Relaxed surfaces of SbKO3 (R-3)

Miller indices refer to the conventional cell with roughly a = 5.3 Å, c = 18.0 Å. A slab's termination, or an adsorbate's site, needn't be the most stable one. Unless it was free, the lattice is the bulk crystal's, which may come from another functional.

A (0001) slab (6 K, 18 O and 6 Sb atoms), relaxed in r2SCAN+rVV10:
30
Lattice="5.3463 0 0 -2.6731 4.63 0 0 0 32.7014" pbc="T T F"
K 0 0 7.812
O 2.119 0.01 9.13
O 4.278 1.83 9.13
O 1.623 2.79 9.13
Sb 0 3.087 10.24
Sb 2.673 1.543 10.292
O 1.041 1.831 11.406
O -1.608 2.813 11.406
O 0.567 4.616 11.406
K 0 0 12.882
K 0 3.087 13.742
O 1.598 0.273 15.212
O 4.311 1.248 15.212
O 2.11 3.11 15.212
Sb 2.673 1.543 16.3
Sb 0 0 16.401
O 3.708 0.296 17.489
O 1.075 1.271 17.489
O 3.236 3.064 17.489
K 0 3.087 18.959
K 2.673 1.543 19.819
O -0.567 1.557 21.296
O 1.608 3.36 21.296
O -1.041 4.342 21.296
Sb 0 0 22.41
Sb 0 3.087 22.461
O 0.555 1.533 23.571
O -1.623 3.383 23.571
O 1.068 4.344 23.571
K 2.673 1.543 24.89

A (0001) slab (8 K, 24 O and 8 Sb atoms), relaxed in r2SCAN+rVV10 with the first 12 atoms held:
40
Lattice="5.3463 0 0 -2.6731 4.63 0 0 0 38.7071" pbc="T T F"
Sb 2.673 1.543 16.299
Sb 0 0 16.403
O 3.712 0.303 17.477
O 1.079 1.264 17.477
O 3.228 3.063 17.477
K 0 3.087 18.916
K 2.673 1.543 19.791
O -0.555 1.567 21.23
O 1.594 3.366 21.23
O -1.039 4.327 21.23
Sb 0 0 22.304
Sb 0 3.087 22.408
K 0 0 7.811
O 2.119 0.01 9.129
O 4.278 1.83 9.129
O 1.622 2.79 9.129
Sb 0 3.087 10.24
Sb 2.673 1.543 10.291
O 1.041 1.831 11.405
O -1.608 2.813 11.405
O 0.567 4.616 11.405
K 0 0 12.883
K 0 3.087 13.736
O 1.6 0.269 15.212
O 4.314 1.251 15.212
O 2.106 3.11 15.212
O 0.567 1.52 23.495
O -1.64 3.379 23.495
O 1.073 4.361 23.495
K 2.673 1.543 24.971
K 0 0 25.824
O 2.106 0.014 27.302
O 4.282 1.817 27.302
O 1.632 2.799 27.302
Sb 0 3.087 28.416
Sb 2.673 1.543 28.467
O 1.051 1.84 29.578
O -1.605 2.8 29.578
O 0.555 4.62 29.578
K 0 0 30.896
